Relaxed structures from a DFT study of interstitial H at the 1/2⟨110⟩ 60° dislocation in Cu (Fm-3m)

They can include metastable forms and reference structures, such as a clean host or a free molecule. Learned potentials proposed many of the starting structures, and made any amorphous part.

The defect in the dipole's cell (Cu630H), relaxed in PBEsol with the first 417 atoms held:
631
Lattice="38.3183 0 -0.6299 1.134 24.7042 0.6525 0 0 7.559" pbc="T T T"
Cu 18.339 0.992 -0.262
Cu 37.302 9.267 -0.253
Cu 19.851 2.97 -0.183
Cu 25.798 4.902 -0.086
Cu 21.376 4.965 -0.121
Cu 16.905 5.121 -0.135
Cu 22.924 6.986 -0.073
Cu 27.272 6.958 -0.053
Cu 31.613 7.018 -0.056
Cu 18.603 7.118 -0.092
Cu 35.933 7.139 -0.117
Cu 36.321 1.027 0.007
Cu 33.232 2.956 -0.027
Cu 37.722 3.107 0.033
Cu 30.205 4.933 -0.049
Cu 34.618 5.036 -0.019
Cu 24.434 9.028 -0.037
Cu 20.152 9.137 -0.045
Cu 21.645 11.161 -0.004
Cu 1.882 7.311 0.271
Cu 2.519 1.179 0.718
Cu 0.779 5.183 0.729
Cu 39.147 21.733 0.676
Cu 3.948 3.23 0.837
Cu 7.054 1.239 0.867
Cu 20.588 0.906 1.011
Cu 16.083 1.089 0.986
Cu 11.574 1.232 0.953
Cu 8.514 3.272 1.002
Cu 5.376 5.264 1.049
Cu 36.582 11.314 0.997
Cu 22.087 2.905 1.091
Cu 17.604 3.058 1.067
Cu 13.071 3.241 1.051
Cu 19.151 5.034 1.129
Cu 14.624 5.216 1.125
Cu 9.965 5.306 1.124
Cu 38.073 7.225 1.056
Cu 35.164 9.186 1.094
Cu 23.59 4.921 1.154
Cu 28.002 4.907 1.194
Cu 32.408 4.977 1.225
Cu 20.756 7.04 1.176
Cu 25.098 6.959 1.198
Cu 29.444 6.98 1.209
Cu 33.777 7.071 1.185
Cu 16.478 7.215 1.163
Cu 8.213 7.37 1.197
Cu 12.332 7.409 1.169
Cu 22.288 9.067 1.22
Cu 18.027 9.23 1.212
Cu 13.807 9.441 1.219
Cu 9.595 9.493 1.25
Cu 35.471 3.026 1.258
Cu 36.843 5.107 1.274
Cu 5.38 9.435 1.33
Cu 19.519 11.247 1.256
Cu 6.79 11.538 1.327
Cu 15.279 11.455 1.26
Cu 11.032 11.574 1.276
Cu 16.753 13.47 1.3
Cu 8.23 13.638 1.325
Cu 12.496 13.624 1.302
Cu 18.243 15.485 1.344
Cu 9.696 15.72 1.333
Cu 13.987 15.659 1.337
Cu 6.839 17.767 1.347
Cu 3.883 19.775 1.335
Cu 2.234 23.81 1.326
Cu 4.005 7.338 1.35
Cu 2.533 11.462 1.442
Cu 3.964 13.57 1.393
Cu 1.111 15.571 1.445
Cu 5.401 15.675 1.358
Cu 2.503 17.683 1.365
Cu 15.524 17.684 1.382
Cu 11.186 17.778 1.36
Cu 17.148 19.687 1.429
Cu 8.288 19.837 1.367
Cu 12.703 19.811 1.406
Cu 5.296 21.849 1.355
Cu 9.753 21.882 1.421
Cu 6.732 23.905 1.412
Cu 1.119 9.351 1.524
Cu 18.7 21.659 1.49
Cu 14.21 21.822 1.469
Cu 15.713 23.815 1.548
Cu 11.227 23.913 1.505
Cu 20.22 23.628 1.573
Cu 0.26 1.11 1.93
Cu 38.3 23.733 1.927
Cu 1.669 3.186 1.986
Cu 4.785 1.219 2.052
Cu 9.318 1.248 2.18
Cu 13.827 1.177 2.232
Cu 6.231 3.251 2.2
Cu 3.078 5.236 2.17
Cu 38.716 11.397 2.162
Cu 18.339 0.992 2.257
Cu 19.851 2.97 2.336
Cu 15.343 3.156 2.32
Cu 10.794 3.279 2.294
Cu 37.302 9.267 2.267
Cu 25.798 4.902 2.434
Cu 21.376 4.965 2.399
Cu 16.905 5.121 2.384
Cu 7.662 5.286 2.365
Cu 12.299 5.29 2.387
Cu 22.924 6.986 2.447
Cu 18.603 7.118 2.427
Cu 35.933 7.139 2.403
Cu 14.389 7.326 2.424
Cu 10.282 7.41 2.438
Cu 36.321 1.027 2.526
Cu 33.232 2.956 2.492
Cu 30.205 4.933 2.47
Cu 34.618 5.036 2.501
Cu 27.272 6.958 2.466
Cu 31.613 7.018 2.463
Cu 6.117 7.343 2.503
Cu 24.434 9.028 2.483
Cu 20.152 9.137 2.475
Cu 15.915 9.339 2.473
Cu 7.49 9.461 2.54
Cu 11.7 9.499 2.49
Cu 21.645 11.161 2.515
Cu 17.398 11.351 2.517
Cu 13.156 11.537 2.525
Cu 37.722 3.107 2.552
Cu 4.665 11.505 2.634
Cu 8.911 11.566 2.556
Cu 18.872 13.364 2.558
Cu 6.098 13.609 2.611
Cu 10.362 13.648 2.569
Cu 14.627 13.561 2.56
Cu 16.121 15.583 2.602
Cu 7.548 15.706 2.6
Cu 11.843 15.705 2.593
Cu 4.669 17.732 2.61
Cu 13.359 17.744 2.632
Cu 9.011 17.784 2.611
Cu 1.675 19.72 2.579
Cu 6.086 19.815 2.609
Cu 10.493 19.836 2.647
Cu 3.066 21.799 2.589
Cu 7.524 21.876 2.647
Cu 4.482 23.87 2.623
Cu 3.256 9.406 2.669
Cu 1.828 13.517 2.715
Cu 3.254 15.63 2.651
Cu 17.672 17.601 2.65
Cu 19.401 19.596 2.692
Cu 14.919 19.76 2.68
Cu 16.449 21.751 2.742
Cu 11.98 21.866 2.709
Cu 8.982 23.918 2.724
Cu 1.882 7.311 2.79
Cu 17.964 23.725 2.821
Cu 13.468 23.881 2.791
Cu 2.519 1.179 3.238
Cu 0.779 5.183 3.249
Cu 39.147 21.733 3.195
Cu 7.054 1.239 3.387
Cu 3.948 3.23 3.357
Cu 20.588 0.906 3.531
Cu 16.083 1.089 3.505
Cu 11.574 1.232 3.472
Cu 8.514 3.272 3.521
Cu 36.582 11.314 3.517
Cu 22.087 2.905 3.61
Cu 17.604 3.058 3.587
Cu 13.071 3.241 3.571
Cu 19.151 5.034 3.649
Cu 14.624 5.216 3.644
Cu 5.376 5.264 3.569
Cu 9.965 5.306 3.644
Cu 38.073 7.225 3.576
Cu 35.164 9.186 3.614
Cu 23.59 4.921 3.674
Cu 28.002 4.907 3.713
Cu 32.408 4.977 3.744
Cu 20.756 7.04 3.696
Cu 25.098 6.959 3.718
Cu 29.444 6.98 3.729
Cu 33.777 7.071 3.705
Cu 16.478 7.215 3.683
Cu 8.213 7.37 3.717
Cu 12.332 7.409 3.689
Cu 22.288 9.067 3.739
Cu 18.027 9.23 3.732
Cu 13.807 9.441 3.739
Cu 35.471 3.026 3.777
Cu 36.843 5.107 3.793
Cu 5.38 9.435 3.849
Cu 9.595 9.493 3.769
Cu 19.519 11.247 3.776
Cu 6.79 11.538 3.847
Cu 15.279 11.455 3.779
Cu 11.032 11.574 3.796
Cu 16.753 13.47 3.819
Cu 8.23 13.638 3.844
Cu 12.496 13.624 3.822
Cu 2.234 23.81 3.846
Cu 4.005 7.338 3.87
Cu 3.964 13.57 3.913
Cu 18.243 15.485 3.864
Cu 5.401 15.675 3.878
Cu 9.696 15.72 3.853
Cu 13.987 15.659 3.857
Cu 2.503 17.683 3.885
Cu 15.524 17.684 3.902
Cu 6.839 17.767 3.866
Cu 11.186 17.778 3.88
Cu 17.148 19.687 3.948
Cu 3.883 19.775 3.854
Cu 8.288 19.837 3.887
Cu 12.703 19.811 3.925
Cu 5.296 21.849 3.875
Cu 9.753 21.882 3.941
Cu 6.732 23.905 3.932
Cu 1.119 9.351 4.043
Cu 2.533 11.462 3.961
Cu 1.111 15.571 3.965
Cu 18.7 21.659 4.01
Cu 14.21 21.822 3.989
Cu 11.227 23.913 4.024
Cu 20.22 23.628 4.093
Cu 15.713 23.815 4.068
Cu 0.26 1.11 4.449
Cu 38.3 23.733 4.447
Cu 1.669 3.186 4.505
Cu 4.785 1.219 4.571
Cu 9.318 1.248 4.7
Cu 6.231 3.251 4.719
Cu 3.078 5.236 4.69
Cu 38.716 11.397 4.681
Cu 18.339 0.992 4.777
Cu 13.827 1.177 4.751
Cu 15.343 3.156 4.84
Cu 10.794 3.279 4.814
Cu 37.302 9.267 4.786
Cu 19.851 2.97 4.856
Cu 21.376 4.965 4.919
Cu 16.905 5.121 4.904
Cu 7.662 5.286 4.885
Cu 12.299 5.29 4.907
Cu 18.603 7.118 4.947
Cu 35.933 7.139 4.922
Cu 14.389 7.326 4.943
Cu 36.321 1.027 5.046
Cu 33.232 2.956 5.012
Cu 25.798 4.902 4.953
Cu 30.205 4.933 4.99
Cu 34.618 5.036 5.02
Cu 22.924 6.986 4.966
Cu 27.272 6.958 4.986
Cu 31.613 7.018 4.983
Cu 6.117 7.343 5.022
Cu 10.282 7.41 4.958
Cu 24.434 9.028 5.003
Cu 20.152 9.137 4.994
Cu 15.915 9.339 4.992
Cu 11.7 9.499 5.01
Cu 21.645 11.161 5.035
Cu 17.398 11.351 5.037
Cu 13.156 11.537 5.045
Cu 37.722 3.107 5.072
Cu 7.49 9.461 5.06
Cu 8.911 11.566 5.076
Cu 18.872 13.364 5.078
Cu 6.098 13.609 5.131
Cu 10.362 13.648 5.089
Cu 14.627 13.561 5.08
Cu 16.121 15.583 5.122
Cu 7.548 15.706 5.12
Cu 11.843 15.705 5.113
Cu 4.669 17.732 5.129
Cu 9.011 17.784 5.13
Cu 1.675 19.72 5.099
Cu 6.086 19.815 5.129
Cu 3.066 21.799 5.109
Cu 4.482 23.87 5.142
Cu 3.256 9.406 5.188
Cu 4.665 11.505 5.153
Cu 1.828 13.517 5.234
Cu 3.254 15.63 5.17
Cu 17.672 17.601 5.17
Cu 13.359 17.744 5.151
Cu 19.401 19.596 5.211
Cu 10.493 19.836 5.167
Cu 14.919 19.76 5.199
Cu 7.524 21.876 5.167
Cu 11.98 21.866 5.229
Cu 8.982 23.918 5.244
Cu 1.882 7.311 5.31
Cu 16.449 21.751 5.262
Cu 17.964 23.725 5.341
Cu 13.468 23.881 5.311
Cu 39.147 21.733 5.715
Cu 2.519 1.179 5.758
Cu 0.779 5.183 5.768
Cu 7.054 1.239 5.907
Cu 3.948 3.23 5.877
Cu 16.083 1.089 6.025
Cu 11.574 1.232 5.992
Cu 8.514 3.272 6.041
Cu 36.582 11.314 6.036
Cu 20.588 0.906 6.05
Cu 22.087 2.905 6.13
Cu 17.604 3.058 6.107
Cu 13.071 3.241 6.09
Cu 5.376 5.264 6.088
Cu 38.073 7.225 6.096
Cu 35.164 9.186 6.133
Cu 23.59 4.921 6.194
Cu 28.002 4.907 6.233
Cu 19.151 5.034 6.168
Cu 14.624 5.216 6.164
Cu 9.965 5.306 6.164
Cu 20.756 7.04 6.215
Cu 25.098 6.959 6.237
Cu 29.444 6.98 6.249
Cu 33.777 7.071 6.224
Cu 16.478 7.215 6.202
Cu 8.213 7.37 6.236
Cu 12.332 7.409 6.209
Cu 35.471 3.026 6.297
Cu 32.408 4.977 6.264
Cu 36.843 5.107 6.313
Cu 22.288 9.067 6.259
Cu 18.027 9.23 6.251
Cu 13.807 9.441 6.258
Cu 9.595 9.493 6.289
Cu 19.519 11.247 6.296
Cu 15.279 11.455 6.299
Cu 11.032 11.574 6.316
Cu 16.753 13.47 6.339
Cu 12.496 13.624 6.342
Cu 4.005 7.338 6.389
Cu 5.38 9.435 6.369
Cu 6.79 11.538 6.367
Cu 3.964 13.57 6.433
Cu 8.23 13.638 6.364
Cu 18.243 15.485 6.384
Cu 5.401 15.675 6.397
Cu 9.696 15.72 6.373
Cu 13.987 15.659 6.377
Cu 2.503 17.683 6.404
Cu 15.524 17.684 6.422
Cu 6.839 17.767 6.386
Cu 11.186 17.778 6.4
Cu 3.883 19.775 6.374
Cu 8.288 19.837 6.406
Cu 12.703 19.811 6.445
Cu 5.296 21.849 6.395
Cu 2.234 23.81 6.365
Cu 2.533 11.462 6.481
Cu 1.111 15.571 6.484
Cu 17.148 19.687 6.468
Cu 18.7 21.659 6.53
Cu 14.21 21.822 6.509
Cu 9.753 21.882 6.461
Cu 6.732 23.905 6.452
Cu 11.227 23.913 6.544
Cu 1.119 9.351 6.563
Cu 20.22 23.628 6.614
Cu 15.713 23.815 6.588
Cu 0.26 1.11 6.969
Cu 1.669 3.186 7.025
Cu 38.3 23.733 6.966
Cu 4.785 1.219 7.091
Cu 9.318 1.248 7.22
Cu 6.231 3.251 7.239
Cu 3.078 5.236 7.209
Cu 38.716 11.397 7.201
Cu 13.827 1.177 7.271
Cu 10.794 3.279 7.334
Cu 15.343 3.156 7.359
Cu 7.662 5.286 7.405
Cu 12.299 5.29 7.426
Cu 6.117 7.343 7.542
Cu 14.389 7.326 7.463
Cu 10.282 7.41 7.478
Cu 15.915 9.339 7.512
Cu 11.7 9.499 7.53
Cu 7.49 9.461 7.58
Cu 17.398 11.351 7.556
Cu 13.156 11.537 7.565
Cu 8.911 11.566 7.595
Cu 18.872 13.364 7.599
Cu 10.362 13.648 7.61
Cu 14.627 13.561 7.599
Cu 16.121 15.583 7.641
Cu 7.548 15.706 7.64
Cu 11.843 15.705 7.633
Cu 4.669 17.732 7.649
Cu 1.675 19.72 7.619
Cu 6.086 19.815 7.648
Cu 3.066 21.799 7.628
Cu 3.256 9.406 7.708
Cu 4.665 11.505 7.673
Cu 6.098 13.609 7.651
Cu 3.254 15.63 7.69
Cu 17.672 17.601 7.689
Cu 13.359 17.744 7.671
Cu 9.011 17.784 7.651
Cu 19.401 19.596 7.732
Cu 10.493 19.836 7.686
Cu 14.919 19.76 7.72
Cu 7.524 21.876 7.688
Cu 11.98 21.866 7.75
Cu 4.482 23.87 7.662
Cu 1.828 13.517 7.754
Cu 16.449 21.751 7.781
Cu 8.982 23.918 7.763
Cu 13.468 23.881 7.83
Cu 17.964 23.725 7.86
Cu 22.832 0.85 -0.23
Cu 27.319 0.825 -0.155
Cu 34.447 11.237 -0.177
Cu 31.819 0.884 -0.057
Cu 24.316 2.869 -0.147
Cu 28.772 2.869 -0.083
Cu 33.023 9.121 -0.106
Cu 30.177 11.135 -0.065
Cu 31.61 13.239 -0.093
Cu 28.73 9.039 -0.048
Cu 25.911 11.091 -0.016
Cu 23.115 13.189 0.029
Cu 27.36 13.177 -0.006
Cu 28.778 15.276 0.003
Cu 30.163 17.38 0.007
Cu 24.566 15.237 0.061
Cu 25.969 17.339 0.111
Cu 21.866 17.39 0.132
Cu 24.015 19.442 0.168
Cu 28.607 19.482 0.16
Cu 25.508 21.464 0.265
Cu 22.475 23.547 0.328
Cu 33.252 19.514 0.437
Cu 30.079 21.498 0.381
Cu 26.984 23.499 0.384
Cu 31.523 23.531 0.526
Cu 34.645 21.575 0.59
Cu 36.046 23.652 0.636
Cu 37.775 19.652 0.664
Cu 36.523 17.538 0.843
Cu 38.011 13.446 0.907
Cu 35.157 15.407 1.002
Cu 25.073 0.826 1.059
Cu 26.544 2.858 1.144
Cu 32.312 11.178 1.149
Cu 33.742 13.291 1.093
Cu 29.57 0.843 1.157
Cu 34.069 0.949 1.237
Cu 31.001 2.902 1.207
Cu 26.582 9.021 1.222
Cu 30.877 9.072 1.191
Cu 28.043 11.105 1.226
Cu 29.482 13.202 1.218
Cu 30.894 15.3 1.208
Cu 32.283 17.391 1.157
Cu 23.778 11.106 1.253
Cu 25.239 13.164 1.276
Cu 20.992 13.262 1.295
Cu 22.46 15.28 1.335
Cu 26.67 15.251 1.299
Cu 28.032 17.355 1.347
Cu 23.918 17.324 1.384
Cu 19.787 17.498 1.393
H 29.449 18.498 1.393
Cu 26.324 19.442 1.434
Cu 21.688 19.503 1.431
Cu 23.235 21.486 1.508
Cu 30.991 19.5 1.551
Cu 27.787 21.481 1.562
Cu 24.728 23.503 1.609
Cu 29.252 23.507 1.708
Cu 32.373 21.527 1.752
Cu 35.533 19.577 1.856
Cu 36.901 21.654 1.904
Cu 33.789 23.579 1.852
Cu 38.665 17.619 2.03
Cu 37.292 15.494 2.155
Cu 34.399 17.447 2.241
Cu 22.831 0.85 2.289
Cu 34.448 11.238 2.342
Cu 35.877 13.362 2.26
Cu 27.319 0.824 2.365
Cu 24.316 2.869 2.373
Cu 28.773 2.869 2.437
Cu 33.023 9.122 2.414
Cu 31.61 13.238 2.427
Cu 33.022 15.341 2.38
Cu 31.82 0.885 2.463
Cu 28.73 9.038 2.472
Cu 25.911 11.09 2.504
Cu 30.177 11.135 2.455
Cu 23.115 13.189 2.549
Cu 27.359 13.175 2.514
Cu 28.778 15.271 2.526
Cu 24.566 15.236 2.581
Cu 20.353 15.375 2.602
Cu 25.969 17.338 2.634
Cu 30.168 17.37 2.576
Cu 21.865 17.39 2.65
Cu 24.015 19.441 2.689
Cu 28.63 19.476 2.737
Cu 25.509 21.462 2.787
Cu 20.963 21.561 2.758
Cu 22.475 23.547 2.848
Cu 30.083 21.498 2.904
Cu 26.984 23.497 2.905
Cu 33.246 19.516 2.96
Cu 31.524 23.532 3.045
Cu 34.643 21.574 3.111
Cu 37.776 19.652 3.183
Cu 36.046 23.652 3.156
Cu 38.011 13.446 3.426
Cu 36.524 17.538 3.364
Cu 35.158 15.407 3.522
Cu 25.073 0.826 3.579
Cu 33.743 13.29 3.613
Cu 29.57 0.842 3.677
Cu 26.544 2.858 3.663
Cu 31.001 2.902 3.727
Cu 26.582 9.021 3.742
Cu 30.877 9.073 3.711
Cu 28.044 11.105 3.746
Cu 32.312 11.179 3.669
Cu 29.483 13.202 3.738
Cu 30.896 15.303 3.73
Cu 32.276 17.402 3.685
Cu 34.069 0.948 3.757
Cu 23.777 11.106 3.772
Cu 25.239 13.163 3.796
Cu 20.992 13.262 3.815
Cu 26.67 15.25 3.819
Cu 22.459 15.279 3.854
Cu 23.916 17.323 3.902
Cu 28.041 17.367 3.878
Cu 19.788 17.498 3.913
Cu 26.348 19.437 3.951
Cu 21.691 19.502 3.951
Cu 23.233 21.486 4.028
Cu 30.951 19.485 4.068
Cu 27.793 21.476 4.081
Cu 24.727 23.504 4.128
Cu 29.252 23.506 4.228
Cu 32.366 21.52 4.274
Cu 35.533 19.576 4.374
Cu 36.901 21.654 4.424
Cu 33.788 23.578 4.372
Cu 38.666 17.619 4.55
Cu 37.292 15.493 4.675
Cu 22.831 0.85 4.809
Cu 35.877 13.362 4.78
Cu 34.396 17.446 4.76
Cu 27.319 0.825 4.884
Cu 24.316 2.87 4.892
Cu 33.023 9.121 4.933
Cu 34.448 11.237 4.862
Cu 31.61 13.242 4.947
Cu 33.024 15.342 4.9
Cu 31.819 0.883 4.982
Cu 28.772 2.869 4.956
Cu 28.73 9.038 4.992
Cu 25.911 11.091 5.023
Cu 30.177 11.135 4.975
Cu 27.361 13.178 5.033
Cu 28.78 15.278 5.043
Cu 23.115 13.189 5.068
Cu 24.565 15.237 5.101
Cu 20.352 15.375 5.122
Cu 30.151 17.4 5.072
Cu 25.963 17.338 5.152
Cu 21.866 17.389 5.171
Cu 24.024 19.441 5.207
Cu 28.651 19.457 5.231
Cu 25.51 21.463 5.304
Cu 20.962 21.561 5.277
Cu 30.077 21.494 5.423
Cu 22.475 23.547 5.367
Cu 26.984 23.497 5.422
Cu 33.251 19.516 5.478
Cu 34.641 21.573 5.631
Cu 31.521 23.527 5.565
Cu 37.774 19.652 5.703
Cu 36.044 23.651 5.675
Cu 38.011 13.446 5.946
Cu 36.524 17.537 5.882
Cu 35.159 15.406 6.041
Cu 25.073 0.826 6.098
Cu 33.743 13.289 6.132
Cu 29.57 0.842 6.196
Cu 26.544 2.858 6.183
Cu 31.001 2.902 6.246
Cu 30.877 9.073 6.23
Cu 32.312 11.179 6.188
Cu 30.894 15.306 6.248
Cu 32.271 17.403 6.201
Cu 34.068 0.948 6.277
Cu 26.582 9.021 6.261
Cu 23.777 11.106 6.292
Cu 28.044 11.106 6.265
Cu 25.239 13.163 6.315
Cu 29.483 13.205 6.258
Cu 20.992 13.262 6.335
Cu 26.67 15.251 6.337
Cu 22.459 15.28 6.374
Cu 23.916 17.324 6.425
Cu 28.041 17.368 6.377
Cu 19.788 17.499 6.433
Cu 26.342 19.439 6.471
Cu 21.691 19.503 6.469
Cu 23.234 21.486 6.546
Cu 30.949 19.488 6.57
Cu 27.787 21.484 6.597
Cu 24.727 23.504 6.647
Cu 29.251 23.508 6.747
Cu 32.365 21.518 6.793
Cu 35.533 19.576 6.895
Cu 36.902 21.654 6.943
Cu 33.786 23.577 6.892
Cu 38.665 17.619 7.07
Cu 37.292 15.494 7.195
Cu 35.877 13.362 7.3
Cu 34.398 17.445 7.276
Cu 33.023 15.34 7.417
Cu 20.353 15.375 7.641
Cu 20.963 21.561 7.797
